Relaxed structures from a DFT study of Ni on Pd's site in free-standing monolayer PdSe2 (pentagonal)

They can include metastable forms and reference structures, such as a clean host or a free molecule. Learned potentials proposed many of the starting structures, and made any amorphous part.

A slab (NiPd23Se48, charge +2, net moment 2 μB), relaxed in r2SCAN+rVV10:
72
Lattice="16.9274 11.692 0 -16.9274 11.692 0 0 0 18" pbc="T T F"
Se 2.947 4.423 8.01
Se -0.024 1.212 8.099
Se -6.851 7.194 8.225
Se -1.189 7.175 8.187
Se 4.457 7.297 8.183
Se -2.8 10.141 8.15
Se -8.469 10.155 8.177
Se 2.808 10.197 8.237
Se 8.439 10.173 8.221
Se -6.853 13.049 8.167
Se -12.479 13.089 8.162
Se -1.201 13.102 8.243
Se -8.467 16.004 8.174
Se 4.363 18.972 8.245
Se 10.073 7.229 8.252
Se -14.204 10.337 8.261
Se 4.397 13.134 8.271
Se 10.081 13.093 8.283
Se -2.836 16.005 8.258
Se 8.5 15.997 8.301
Se -1.267 18.942 8.329
Se -2.722 4.138 8.391
Se 2.762 16.08 8.364
Se 13.847 10.066 8.473
Ni -14.695 12.606 8.582
Pd -0.37 3.556 8.902
Pd 5.095 3.652 8.859
Pd 2.248 6.57 8.912
Pd -6.246 9.429 8.93
Pd -0.601 9.435 8.949
Pd -9.073 12.387 8.944
Pd -3.424 12.362 8.949
Pd -6.264 15.274 8.946
Pd -3.392 6.457 8.957
Pd 7.852 6.549 8.957
Pd -9.084 6.552 8.984
Pd -11.954 9.522 8.952
Pd 5.029 9.506 8.986
Pd 2.19 12.415 9.028
Pd 7.837 12.408 8.995
Pd 5.005 15.365 9.035
Pd 10.597 9.441 9.104
Pd -0.627 15.332 9.061
Pd 10.713 15.295 9.099
Pd -3.485 18.193 9.092
Pd 2.156 18.335 9.082
Pd -0.834 21.192 9.149
Se 1.88 2.95 9.524
Pd 13.497 12.205 9.502
Se -4.009 8.718 9.634
Se 0.047 5.819 9.716
Se 5.642 5.864 9.684
Se -9.727 8.799 9.678
Se 1.616 8.769 9.733
Se 7.242 8.785 9.74
Se -11.3 11.725 9.719
Se -5.643 11.659 9.684
Se -9.658 14.625 9.706
Se -4.055 14.578 9.73
Se 1.484 20.632 9.728
Se -5.623 5.855 9.776
Se -0.027 11.672 9.751
Se 5.622 11.731 9.765
Se 1.576 14.63 9.844
Se 7.226 14.632 9.778
Se -5.708 17.476 9.774
Se 5.616 17.598 9.751
Se 11.152 11.692 9.871
Se 15.908 11.842 9.946
Se -0.041 17.583 9.853
Se -3.978 2.888 9.957
Se -4.194 20.34 9.99

A slab (NiPd23Se48, charge +2, net moment 2 μB), relaxed in r2SCAN+rVV10:
72
Lattice="16.9274 11.692 0 -16.9274 11.692 0 0 0 18" pbc="T T F"
Se -1.221 1.395 8.133
Se -2.847 4.326 8.21
Se 2.833 4.313 8.207
Se -1.222 7.238 8.248
Se 4.423 7.241 8.246
Se 2.801 10.163 8.25
Se 8.447 10.166 8.248
Se 14.093 10.153 8.197
Se 10.064 13.086 8.227
Se -6.867 7.247 8.262
Se 10.06 7.237 8.25
Se -8.49 10.175 8.295
Se -2.84 10.163 8.272
Se -6.884 13.085 8.288
Se -1.223 13.084 8.277
Se 4.414 13.098 8.257
Se -8.491 16.004 8.273
Se -2.84 16.004 8.262
Se 2.796 16.027 8.274
Se 8.446 16.018 8.255
Se -1.218 18.934 8.253
Se 4.416 18.962 8.284
Se -14.122 10.262 8.396
Se -12.583 13.051 8.367
Pd -0.619 3.605 8.918
Pd 13.504 12.387 8.944
Pd 5.013 3.613 9.031
Pd -3.44 6.544 9.004
Pd 2.201 6.528 8.988
Pd 7.842 6.546 9.016
Pd -9.087 6.552 9.021
Pd -6.266 9.473 9.034
Pd -0.617 9.461 9.017
Pd 5.022 9.471 9.006
Pd 10.671 9.471 8.992
Ni -14.727 12.394 8.998
Pd -3.446 12.393 9.028
Pd 2.2 12.394 9.019
Pd 7.847 12.395 9.004
Pd -6.269 15.317 9.03
Pd -0.621 15.316 9.025
Pd 5.018 15.326 9.016
Pd 10.668 15.314 8.992
Pd -3.44 18.241 9.002
Pd 2.2 18.26 9.036
Pd -0.612 21.175 8.974
Pd -11.908 9.49 9.087
Pd -9.102 12.4 9.065
Se 0.057 0.047 9.631
Se 1.595 2.831 9.606
Se -4.032 2.919 9.72
Se -0.015 5.82 9.734
Se 11.289 11.702 9.732
Se -4.032 20.477 9.741
Se -5.657 5.848 9.765
Se 5.621 5.85 9.763
Se -9.682 8.773 9.805
Se -4.045 8.768 9.775
Se 1.604 8.758 9.76
Se 7.242 8.78 9.764
Se -5.665 11.702 9.799
Se -0.014 11.689 9.781
Se 5.626 11.703 9.758
Se -9.694 14.633 9.811
Se -4.046 14.623 9.78
Se 1.599 14.626 9.787
Se 7.241 14.625 9.76
Se -0.023 17.55 9.779
Se -5.658 17.552 9.77
Se 5.623 17.553 9.777
Se 1.567 20.48 9.803
Se -11.308 11.702 9.867

A slab (NiPd23Se48), relaxed in r2SCAN+rVV10:
72
Lattice="16.9274 11.692 0 -16.9274 11.692 0 0 0 18" pbc="T T F"
Se -1.217 1.39 8.135
Se -2.837 4.328 8.199
Se 2.827 4.306 8.212
Se -1.221 7.238 8.245
Se 4.416 7.238 8.241
Se 10.057 7.238 8.25
Se 8.451 10.164 8.241
Se 14.105 10.159 8.194
Se 4.411 13.094 8.249
Se 10.057 13.09 8.225
Se 8.448 16.018 8.248
Se -1.222 18.933 8.25
Se -6.874 7.248 8.263
Se -8.491 10.17 8.298
Se -2.835 10.164 8.266
Se 2.804 10.163 8.252
Se -6.888 13.084 8.293
Se -1.227 13.087 8.272
Se -8.488 16 8.278
Se -2.835 16.006 8.261
Se 2.803 16.029 8.267
Se 4.41 18.969 8.278
Se -14.114 10.266 8.363
Se -12.602 13.058 8.364
Pd -0.615 3.601 8.916
Pd 13.507 12.39 8.944
Pd 5.006 3.614 9.038
Pd -3.438 6.546 8.997
Pd 2.201 6.526 8.992
Pd 7.841 6.546 9.013
Pd -9.087 6.55 9.024
Pd -6.267 9.471 9.035
Pd -0.617 9.463 9.017
Pd 5.021 9.469 9.003
Pd 10.672 9.472 8.988
Ni -14.727 12.394 8.998
Pd -3.444 12.393 9.029
Pd 2.2 12.394 9.016
Pd 7.846 12.395 8.998
Pd -6.269 15.316 9.033
Pd -0.62 15.318 9.025
Pd 5.019 15.325 9.011
Pd 10.669 15.316 8.988
Pd -3.439 18.241 9.004
Pd 2.2 18.262 9.027
Pd -0.605 21.174 8.965
Pd -11.912 9.494 9.088
Pd -9.105 12.397 9.064
Se 1.588 2.827 9.637
Se -16.85 11.731 9.633
Se -4.031 2.924 9.715
Se -0.009 5.814 9.736
Se 11.294 11.704 9.726
Se -4.034 20.481 9.736
Se -5.65 5.846 9.76
Se 5.624 5.852 9.764
Se -9.691 8.77 9.813
Se -4.047 8.769 9.777
Se 1.597 8.756 9.761
Se 7.238 8.779 9.762
Se -5.657 11.697 9.798
Se -0.011 11.693 9.783
Se 5.63 11.7 9.759
Se -9.705 14.627 9.812
Se -4.05 14.624 9.784
Se 1.597 14.625 9.779
Se 7.237 14.624 9.761
Se -5.654 17.551 9.772
Se -0.016 17.553 9.78
Se 5.622 17.552 9.776
Se 1.575 20.486 9.795
Se -11.311 11.706 9.865

A slab (NiPd23Se48, net moment 2 μB), relaxed in r2SCAN+rVV10:
72
Lattice="16.9274 11.692 0 -16.9274 11.692 0 0 0 18" pbc="T T F"
Se 2.816 4.33 8.214
Se -6.867 7.237 8.242
Se -1.235 7.244 8.233
Se 4.426 7.247 8.239
Se -8.474 10.163 8.216
Se -2.838 10.166 8.232
Se 2.813 10.17 8.247
Se -12.514 13.094 8.157
Se -6.864 13.091 8.226
Se -1.226 13.09 8.24
Se -8.473 16.018 8.228
Se -2.837 16.014 8.243
Se -1.213 1.379 8.314
Se -2.844 4.31 8.263
Se 10.06 7.246 8.257
Se -14.127 10.184 8.313
Se 8.449 10.165 8.267
Se 14.087 10.163 8.28
Se 4.419 13.089 8.267
Se 10.059 13.087 8.273
Se 2.807 16.008 8.271
Se 8.449 16.006 8.264
Se -1.227 18.941 8.264
Se 4.408 18.926 8.268
Pd -0.627 3.629 9.014
Pd 5.029 3.626 8.96
Pd -9.081 6.549 9.009
Pd -3.445 6.547 9.005
Pd 7.844 6.548 9.007
Pd 2.207 6.554 8.981
Pd -11.9 9.466 8.988
Pd -6.262 9.471 8.988
Pd -0.623 9.473 8.992
Pd 5.025 9.471 9.016
Pd 10.663 9.471 9.029
Ni -14.727 12.393 8.996
Pd -9.083 12.396 8.968
Pd -3.443 12.395 8.995
Pd 2.2 12.394 9.014
Pd 7.843 12.393 9.03
Pd 13.484 12.392 9.044
Pd -6.262 15.318 8.995
Pd -0.625 15.317 9.009
Pd 5.024 15.315 9.03
Pd 10.664 15.317 9.029
Pd -3.444 18.239 9.016
Pd 2.193 18.234 9.035
Pd -0.63 21.162 9.051
Se 1.6 2.908 9.685
Se -0.009 5.858 9.743
Se -9.685 8.787 9.746
Se -11.317 11.717 9.689
Se -5.66 11.7 9.748
Se -9.689 14.623 9.734
Se -0.008 0.004 9.843
Se -4.05 2.933 9.796
Se 5.626 5.845 9.754
Se -5.659 5.859 9.774
Se -4.048 8.78 9.755
Se 1.592 8.777 9.751
Se 7.237 8.772 9.782
Se -0.019 11.698 9.759
Se 5.627 11.698 9.787
Se 11.267 11.698 9.794
Se -4.048 14.622 9.759
Se 1.587 14.618 9.779
Se 7.239 14.623 9.789
Se -5.659 17.542 9.769
Se -0.025 17.543 9.781
Se 5.636 17.546 9.782
Se -4.052 20.463 9.793
Se 1.586 20.46 9.793

A slab (NiPd23Se48, charge +1, net moment 1 μB), relaxed in r2SCAN+rVV10:
72
Lattice="16.9274 11.692 0 -16.9274 11.692 0 0 0 18" pbc="T T F"
Se -1.222 1.395 8.137
Se -2.845 4.328 8.206
Se 2.835 4.314 8.207
Se -1.223 7.243 8.237
Se 4.42 7.238 8.233
Se 8.449 10.161 8.241
Se 14.092 10.154 8.207
Se 4.414 13.092 8.25
Se 10.058 13.091 8.233
Se -6.873 7.247 8.264
Se 10.057 7.241 8.259
Se -8.49 10.17 8.287
Se -2.837 10.169 8.261
Se 2.806 10.167 8.251
Se -6.885 13.085 8.291
Se -1.225 13.09 8.272
Se -8.487 16 8.265
Se -2.839 16.008 8.263
Se 2.801 16.029 8.28
Se 8.445 16.012 8.251
Se -1.22 18.937 8.263
Se 4.415 18.957 8.281
Se -14.12 10.262 8.398
Se -12.586 13.048 8.358
Pd -0.619 3.607 8.918
Pd 5.013 3.611 9.024
Pd -9.087 6.549 9.02
Pd -3.438 6.548 8.998
Pd 2.2 6.529 8.983
Pd 7.84 6.545 9.01
Pd -6.265 9.472 9.027
Pd -0.618 9.465 9.011
Pd 5.024 9.469 8.999
Pd 10.67 9.473 8.998
Ni -14.727 12.393 8.996
Pd -3.444 12.396 9.029
Pd 2.2 12.394 9.017
Pd 7.845 12.392 9
Pd 13.505 12.389 8.952
Pd -6.268 15.316 9.028
Pd -0.623 15.319 9.032
Pd 5.02 15.323 9.016
Pd 10.668 15.316 8.994
Pd -3.439 18.242 9.014
Pd 2.201 18.26 9.038
Pd -0.614 21.176 8.986
Pd -11.908 9.487 9.084
Pd -9.103 12.398 9.058
Se 0.061 0.05 9.64
Se 1.593 2.829 9.6
Se -4.033 2.926 9.725
Se -0.015 5.826 9.732
Se 1.599 8.757 9.749
Se 11.29 11.704 9.73
Se -5.652 5.848 9.757
Se 5.62 5.848 9.756
Se -9.683 8.77 9.805
Se -4.044 8.775 9.774
Se 7.241 8.778 9.765
Se -5.658 11.697 9.791
Se -0.013 11.695 9.783
Se 5.628 11.698 9.761
Se -9.695 14.631 9.805
Se -4.048 14.628 9.789
Se 1.595 14.622 9.782
Se 7.239 14.62 9.766
Se -5.655 17.547 9.769
Se 5.625 17.548 9.783
Se -0.019 17.553 9.791
Se -4.037 20.481 9.756
Se 1.566 20.478 9.802
Se -11.307 11.7 9.863

A slab (NiPd23Se48, charge +1, net moment 1 μB), relaxed in HSE06:
72
Lattice="17.0428 11.6918 0 -17.0428 11.6918 0 0 0 17" pbc="T T F"
Se -1.224 1.392 7.691
Se -2.845 4.325 7.723
Se 2.844 4.305 7.737
Se 4.437 7.229 7.739
Se 8.517 10.155 7.738
Se 14.208 10.161 7.734
Se 4.433 13.087 7.745
Se 10.119 13.089 7.737
Se 8.513 16.01 7.748
Se -6.93 7.247 7.773
Se -1.238 7.245 7.757
Se 10.118 7.237 7.766
Se -8.54 10.164 7.795
Se -2.85 10.169 7.775
Se 2.831 10.167 7.76
Se -6.942 13.083 7.807
Se -1.246 13.096 7.788
Se -8.537 15.992 7.779
Se -2.85 16.012 7.784
Se 2.829 16.031 7.783
Se -1.238 18.943 7.785
Se 4.432 18.955 7.777
Se -14.212 10.259 7.877
Se -12.689 13.055 7.851
Pd -0.62 3.612 8.438
Pd 5.041 3.613 8.515
Pd -9.152 6.548 8.499
Pd 2.215 6.533 8.478
Pd 7.892 6.542 8.489
Pd -3.461 6.55 8.487
Pd -6.31 9.472 8.516
Pd -0.625 9.472 8.505
Pd 5.056 9.468 8.475
Pd 10.742 9.473 8.477
Ni -14.829 12.399 8.503
Pd -9.169 12.394 8.537
Pd -3.469 12.399 8.524
Pd 2.215 12.397 8.499
Pd 7.897 12.391 8.47
Pd 13.598 12.395 8.459
Pd -6.312 15.316 8.521
Pd -0.626 15.326 8.525
Pd 5.054 15.322 8.488
Pd 10.741 15.316 8.472
Pd -3.463 18.248 8.512
Pd 2.216 18.263 8.519
Pd -0.612 21.181 8.492
Pd -11.994 9.489 8.554
Se 1.594 2.848 9.125
Se -4.072 2.937 9.198
Se -5.683 5.848 9.213
Se -0.003 5.839 9.21
Se 5.668 5.853 9.222
Se -4.083 8.78 9.245
Se 1.6 8.766 9.213
Se 7.279 8.777 9.213
Se -16.969 11.74 9.151
Se -0.003 11.706 9.248
Se 5.675 11.701 9.213
Se 11.371 11.705 9.188
Se 1.6 14.629 9.238
Se 7.279 14.62 9.212
Se -5.688 17.55 9.234
Se 5.668 17.551 9.236
Se -4.076 20.49 9.226
Se -9.768 8.771 9.261
Se -11.389 11.708 9.309
Se -5.69 11.697 9.256
Se -9.778 14.626 9.264
Se -4.087 14.634 9.263
Se -0.005 17.563 9.26
Se 1.586 20.491 9.265

A slab (NiPd23Se48), relaxed in HSE06:
72
Lattice="17.0428 11.6918 0 -17.0428 11.6918 0 0 0 17" pbc="T T F"
Se -1.224 1.383 7.685
Se -2.842 4.32 7.725
Se 2.849 4.298 7.739
Se 14.211 10.156 7.725
Se 10.117 13.086 7.741
Se -6.931 7.244 7.777
Se -1.24 7.236 7.761
Se 4.435 7.232 7.758
Se 10.115 7.234 7.767
Se -8.538 10.167 7.809
Se -2.846 10.162 7.781
Se 2.833 10.159 7.766
Se 8.519 10.16 7.754
Se -6.944 13.081 7.808
Se -1.247 13.085 7.787
Se 4.432 13.089 7.762
Se -8.536 15.996 7.792
Se -2.845 16.005 7.781
Se 2.833 16.024 7.781
Se 8.516 16.014 7.763
Se -1.24 18.934 7.772
Se 4.431 18.959 7.792
Se -14.204 10.251 7.868
Se -12.688 13.059 7.859
Pd -0.617 3.604 8.432
Pd 5.041 3.613 8.528
Pd -9.15 6.55 8.516
Pd -3.462 6.544 8.49
Pd 2.215 6.527 8.489
Pd 7.894 6.544 8.506
Pd -6.31 9.471 8.526
Pd -0.623 9.464 8.509
Pd 5.056 9.467 8.494
Pd 10.743 9.471 8.484
Ni -14.827 12.394 8.502
Pd -3.468 12.393 8.523
Pd 2.216 12.393 8.507
Pd 7.899 12.393 8.489
Pd 13.599 12.39 8.451
Pd -6.312 15.315 8.527
Pd -0.624 15.319 8.52
Pd 5.054 15.322 8.502
Pd 10.742 15.315 8.482
Pd -3.463 18.242 8.503
Pd 2.216 18.259 8.52
Pd -0.61 21.173 8.477
Pd -11.995 9.49 8.568
Pd -9.167 12.396 8.551
Se 1.593 2.845 9.137
Se -16.966 11.728 9.143
Se -4.071 2.927 9.195
Se -5.68 5.85 9.23
Se -0.002 5.825 9.213
Se 5.672 5.851 9.235
Se -4.085 8.771 9.246
Se 1.598 8.761 9.231
Se 7.277 8.78 9.23
Se 5.679 11.701 9.226
Se 11.377 11.706 9.199
Se 1.599 14.627 9.249
Se 7.277 14.624 9.229
Se -5.684 17.552 9.244
Se 5.671 17.552 9.246
Se -4.074 20.482 9.215
Se -9.77 8.775 9.277
Se -11.386 11.71 9.315
Se -5.687 11.7 9.268
Se -0.001 11.697 9.251
Se -9.779 14.629 9.28
Se -4.088 14.627 9.257
Se -0.004 17.556 9.252
Se 1.583 20.49 9.266

A slab (NiPd23Se48, charge -1, net moment 1 μB), relaxed in r2SCAN+rVV10:
72
Lattice="16.9274 11.692 0 -16.9274 11.692 0 0 0 18" pbc="T T F"
Se -1.244 1.375 8.166
Se -2.869 4.324 8.167
Se 2.84 4.325 8.17
Se -1.24 7.245 8.191
Se 4.443 7.25 8.212
Se -2.848 10.169 8.23
Se 2.817 10.173 8.237
Se 14.094 10.16 8.233
Se -1.233 13.092 8.249
Se -6.875 7.246 8.251
Se 10.068 7.241 8.258
Se -8.49 10.157 8.283
Se 8.454 10.165 8.258
Se -12.571 13.064 8.327
Se -6.873 13.092 8.256
Se 4.421 13.097 8.276
Se 10.059 13.085 8.255
Se -8.485 16.005 8.266
Se -2.841 16.013 8.27
Se 2.812 16.02 8.302
Se 8.442 16.012 8.256
Se -1.233 18.927 8.284
Se 4.401 18.963 8.339
Se -14.098 10.23 8.406
Pd -0.633 3.615 8.872
Pd 2.219 6.547 8.931
Pd 5.021 3.62 9.003
Pd -9.075 6.546 9.041
Pd -3.451 6.55 8.962
Pd 7.851 6.548 9.01
Pd -6.263 9.47 9.013
Pd -0.627 9.469 8.965
Pd 5.028 9.473 9.003
Pd 10.669 9.471 9.018
Ni -14.724 12.391 8.99
Pd -9.082 12.389 9.035
Pd -3.447 12.396 9.006
Pd 2.2 12.393 9.012
Pd 7.848 12.391 9.024
Pd 13.482 12.398 8.981
Pd -6.267 15.317 9.025
Pd -0.627 15.315 9.029
Pd 5.027 15.318 9.049
Pd 10.664 15.317 8.998
Pd -3.45 18.239 9.032
Pd -0.619 21.168 9.003
Pd -11.894 9.477 9.119
Pd 2.184 18.24 9.076
Se 1.574 2.858 9.573
Se -4.033 2.941 9.725
Se 0 5.82 9.656
Se 5.629 5.857 9.742
Se 1.587 8.762 9.713
Se -16.874 11.726 9.663
Se -0.02 11.687 9.749
Se -5.651 5.85 9.754
Se -9.66 8.771 9.834
Se -4.041 8.772 9.754
Se 7.239 8.774 9.771
Se -11.288 11.717 9.83
Se -5.659 11.698 9.769
Se 5.632 11.697 9.782
Se 11.276 11.7 9.774
Se -9.699 14.623 9.79
Se -4.053 14.618 9.782
Se 1.587 14.614 9.787
Se 7.249 14.622 9.787
Se -5.666 17.546 9.791
Se -0.036 17.54 9.812
Se 5.641 17.545 9.812
Se -4.038 20.478 9.772
Se 1.568 20.467 9.825

A slab (NiPd23Se48, charge -1, net moment 1 μB), relaxed in HSE06:
72
Lattice="17.0428 11.6918 0 -17.0428 11.6918 0 0 0 17" pbc="T T F"
Se -2.863 4.313 7.731
Se 2.831 4.317 7.734
Se -1.248 7.24 7.729
Se 4.458 7.244 7.748
Se -2.85 10.162 7.738
Se -12.629 13.104 7.714
Se -6.922 13.091 7.739
Se -1.243 13.088 7.748
Se -1.233 1.359 7.813
Se -6.933 7.238 7.769
Se 10.122 7.242 7.77
Se -8.533 10.149 7.762
Se -14.188 10.174 7.818
Se 2.842 10.169 7.756
Se 8.518 10.166 7.784
Se 14.208 10.172 7.788
Se 4.44 13.09 7.787
Se 10.117 13.081 7.795
Se -8.528 16.008 7.764
Se -2.842 16.013 7.764
Se 2.843 16.01 7.795
Se 8.514 16.006 7.783
Se -1.248 18.929 7.776
Se 4.415 18.946 7.826
Pd -0.634 3.623 8.462
Pd 5.057 3.629 8.47
Pd -9.144 6.548 8.526
Pd -3.466 6.548 8.474
Pd 7.9 6.549 8.503
Pd 2.233 6.555 8.455
Pd -11.977 9.472 8.536
Pd -6.305 9.472 8.488
Pd -0.629 9.472 8.468
Pd 5.058 9.473 8.502
Pd 10.738 9.47 8.518
Ni -14.826 12.394 8.498
Pd -9.143 12.39 8.471
Pd -3.464 12.393 8.479
Pd 2.216 12.394 8.501
Pd 7.896 12.394 8.527
Pd 13.576 12.398 8.533
Pd -6.305 15.317 8.493
Pd -0.626 15.315 8.503
Pd 5.061 15.316 8.533
Pd 10.737 15.316 8.514
Pd -3.469 18.239 8.507
Pd 2.2 18.233 8.546
Pd -0.625 21.159 8.534
Se -4.077 2.948 9.241
Se 1.577 2.921 9.18
Se 0.017 5.841 9.172
Se -5.677 5.858 9.232
Se 5.678 5.859 9.23
Se -4.081 8.78 9.218
Se 1.588 8.777 9.206
Se 7.272 8.775 9.245
Se -11.378 11.735 9.187
Se -5.685 11.705 9.211
Se -0.008 11.697 9.215
Se -9.778 14.615 9.219
Se -4.085 14.621 9.225
Se 1.591 14.619 9.246
Se -5.689 17.546 9.243
Se -4.082 20.472 9.247
Se -9.748 8.783 9.269
Se -17.023 11.685 9.286
Se 5.675 11.7 9.257
Se 11.355 11.698 9.269
Se 7.282 14.626 9.264
Se -0.024 17.544 9.257
Se 5.68 17.548 9.271
Se 1.602 20.471 9.266

A slab (NiPd23Se48, charge -2), relaxed in r2SCAN+rVV10:
72
Lattice="16.9274 11.692 0 -16.9274 11.692 0 0 0 18" pbc="T T F"
Se -12.544 13.177 7.946
Se -0.066 1.327 7.969
Se -6.842 13.059 7.999
Se -8.479 10.121 8.076
Se -2.752 10.131 8.139
Se -8.463 16.04 8.076
Se -6.862 7.16 8.214
Se 10.06 7.25 8.212
Se -2.804 15.995 8.203
Se -2.627 4.165 8.265
Se 2.819 4.392 8.257
Se -1.086 7.184 8.265
Se 4.42 7.303 8.294
Se 13.882 10.054 8.281
Se -1.165 13.095 8.272
Se -1.278 18.938 8.314
Se 2.792 10.208 8.421
Se 8.434 10.197 8.354
Se -14.256 10.372 8.415
Se 8.49 15.982 8.382
Se 4.27 19.02 8.413
Se 10.082 13.031 8.463
Se 4.386 13.136 8.469
Se 2.768 16.086 8.503
Ni -14.719 12.71 8.585
Pd 5.065 3.667 8.826
Pd -6.248 9.423 8.836
Pd -9.065 12.382 8.758
Pd -6.265 15.278 8.828
Pd -3.312 6.464 8.897
Pd 7.849 6.546 8.944
Pd -3.413 12.356 8.874
Pd -0.324 3.572 9.013
Pd -9.089 6.556 9.02
Pd -0.591 9.452 9.049
Pd -11.986 9.567 9.011
Pd -3.496 18.176 9.024
Pd 2.246 6.589 9.107
Pd 10.61 9.423 9.147
Pd 5.016 9.499 9.126
Pd -0.634 15.324 9.101
Pd 10.743 15.264 9.09
Pd -0.84 21.194 9.08
Pd 2.177 12.427 9.2
Pd 7.828 12.411 9.17
Pd 5.003 15.37 9.185
Pd 2.085 18.332 9.226
Se -5.652 11.662 9.535
Se -11.31 11.815 9.525
Pd 13.503 12.135 9.508
Se -9.664 14.597 9.544
Se -4.026 8.716 9.573
Se -9.725 8.831 9.643
Se -4.074 14.566 9.633
Se -5.529 5.812 9.697
Se 5.657 5.841 9.724
Se -5.717 17.465 9.702
Se -3.914 2.856 9.839
Se 7.233 8.743 9.813
Se 15.971 11.855 9.85
Se 5.624 17.628 9.839
Se 1.855 2.956 9.897
Se 0.047 5.818 9.877
Se 1.593 8.788 9.925
Se -0.059 11.692 9.857
Se 5.621 11.713 9.943
Se 7.235 14.653 9.905
Se -0.121 17.573 9.915
Se -4.12 20.354 9.873
Se 1.419 20.622 9.889
Se 1.544 14.651 9.969
Se 11.179 11.62 10.054

A slab (NiPd23Se48, charge -2, net moment 2 μB), relaxed in r2SCAN+rVV10:
72
Lattice="16.9274 11.692 0 -16.9274 11.692 0 0 0 18" pbc="T T F"
Se -0.066 1.32 8.012
Se -6.844 13.054 8.005
Se -12.538 13.171 7.95
Se -8.481 10.119 8.097
Se -2.757 10.128 8.143
Se -8.464 16.035 8.065
Se 2.824 4.394 8.25
Se -6.861 7.162 8.235
Se 10.06 7.249 8.182
Se 13.883 10.053 8.239
Se -2.808 15.991 8.176
Se -2.624 4.168 8.279
Se -1.09 7.182 8.265
Se 4.424 7.302 8.269
Se 8.434 10.202 8.326
Se -1.169 13.091 8.252
Se -1.28 18.938 8.28
Se 2.794 10.21 8.396
Se 4.388 13.14 8.447
Se 8.49 15.986 8.384
Se 4.274 19.025 8.425
Se -14.254 10.372 8.45
Se 10.085 13.033 8.458
Se 2.773 16.091 8.488
Ni -14.717 12.709 8.593
Pd 5.068 3.667 8.821
Pd -9.066 12.382 8.772
Pd -6.266 15.278 8.818
Pd -3.313 6.466 8.91
Pd 7.85 6.547 8.921
Pd -6.248 9.423 8.856
Pd -3.414 12.356 8.871
Pd -0.321 3.575 9.032
Pd -9.088 6.556 9.036
Pd -0.59 9.451 9.041
Pd -11.984 9.568 9.037
Pd -3.497 18.175 8.993
Pd 2.251 6.594 9.09
Pd 10.608 9.421 9.118
Pd 5.018 9.5 9.099
Pd -0.636 15.323 9.072
Pd 10.742 15.264 9.093
Pd -0.846 21.188 9.066
Pd 2.178 12.428 9.175
Pd 7.828 12.412 9.153
Pd 5.005 15.37 9.177
Pd 2.085 18.331 9.219
Se -5.65 11.665 9.545
Se -11.311 11.819 9.543
Pd 13.493 12.124 9.514
Se -9.661 14.602 9.546
Se -4.025 8.717 9.588
Se -4.072 14.571 9.621
Se -5.527 5.807 9.713
Se 5.659 5.845 9.707
Se -9.723 8.83 9.669
Se -5.716 17.471 9.678
Se -3.918 2.847 9.84
Se 7.236 8.746 9.785
Se -0.057 11.694 9.837
Se 5.623 17.623 9.847
Se -4.117 20.357 9.835
Se 1.868 2.964 9.897
Se 0.056 5.827 9.876
Se 1.599 8.794 9.906
Se 5.62 11.711 9.92
Se 15.954 11.834 9.877
Se 7.234 14.65 9.902
Se 1.541 14.651 9.944
Se -0.128 17.572 9.884
Se 1.406 20.612 9.899
Se 11.172 11.608 10.05

A slab (NiPd23Se48, charge -2), relaxed in r2SCAN+rVV10:
72
Lattice="16.9274 11.692 0 -16.9274 11.692 0 0 0 18" pbc="T T F"
Se 0.058 1.377 7.862
Se -12.541 13.225 7.899
Se -8.451 10.126 8.15
Se -6.807 13.061 8.123
Se -8.447 16.029 8.157
Se -2.62 4.157 8.298
Se 2.803 4.404 8.303
Se -6.848 7.18 8.25
Se 10.071 7.235 8.26
Se -2.742 10.131 8.323
Se 8.42 10.184 8.302
Se 10.062 13.069 8.31
Se -1.088 7.192 8.436
Se 4.408 7.309 8.363
Se 13.921 10.065 8.394
Se -2.791 15.991 8.408
Se 8.509 16.004 8.363
Se 2.769 10.203 8.534
Se -14.254 10.484 8.502
Ni -14.648 12.747 8.55
Se -1.161 13.088 8.481
Se 4.358 13.139 8.514
Se -1.245 18.896 8.506
Se 4.211 19.048 8.471
Se 2.741 16.083 8.624
Pd -9.053 12.385 8.814
Pd 5.053 3.689 8.859
Pd -6.235 9.421 8.942
Pd -0.298 3.549 9.027
Pd -3.321 6.448 9.008
Pd 7.854 6.55 8.989
Pd -9.083 6.567 9.028
Pd -6.26 15.281 8.96
Pd 10.6 9.443 9.11
Pd -11.991 9.591 9.056
Pd -3.413 12.352 9.071
Pd 7.837 12.413 9.095
Pd 10.748 15.264 9.063
Pd 2.247 6.585 9.201
Pd -0.586 9.45 9.229
Pd 5.015 9.507 9.172
Pd 5.003 15.375 9.199
Pd -3.494 18.185 9.165
Pd -0.814 21.18 9.17
Pd 2.18 12.422 9.335
Pd -0.626 15.321 9.314
Pd 13.538 12.191 9.395
Pd 2.069 18.32 9.384
Se -11.319 11.836 9.515
Se -9.687 14.589 9.593
Se -5.556 5.799 9.735
Se -4.027 8.688 9.722
Se -9.727 8.828 9.682
Se -5.662 11.655 9.686
Se 15.988 11.924 9.713
Se 5.664 5.855 9.784
Se 7.246 8.759 9.815
Se -4.089 14.565 9.819
Se -5.734 17.485 9.808
Se 5.622 17.638 9.833
Se -3.896 2.885 9.876
Se 5.655 11.728 9.947
Se 11.203 11.683 9.865
Se 7.25 14.648 9.862
Se -4.165 20.377 9.938
Se 1.871 2.955 9.953
Se 0.075 5.755 9.998
Se -0.036 11.679 10.048
Se 1.417 20.614 10.026
Se 1.61 8.775 10.066
Se 1.574 14.642 10.13
Se -0.115 17.571 10.138
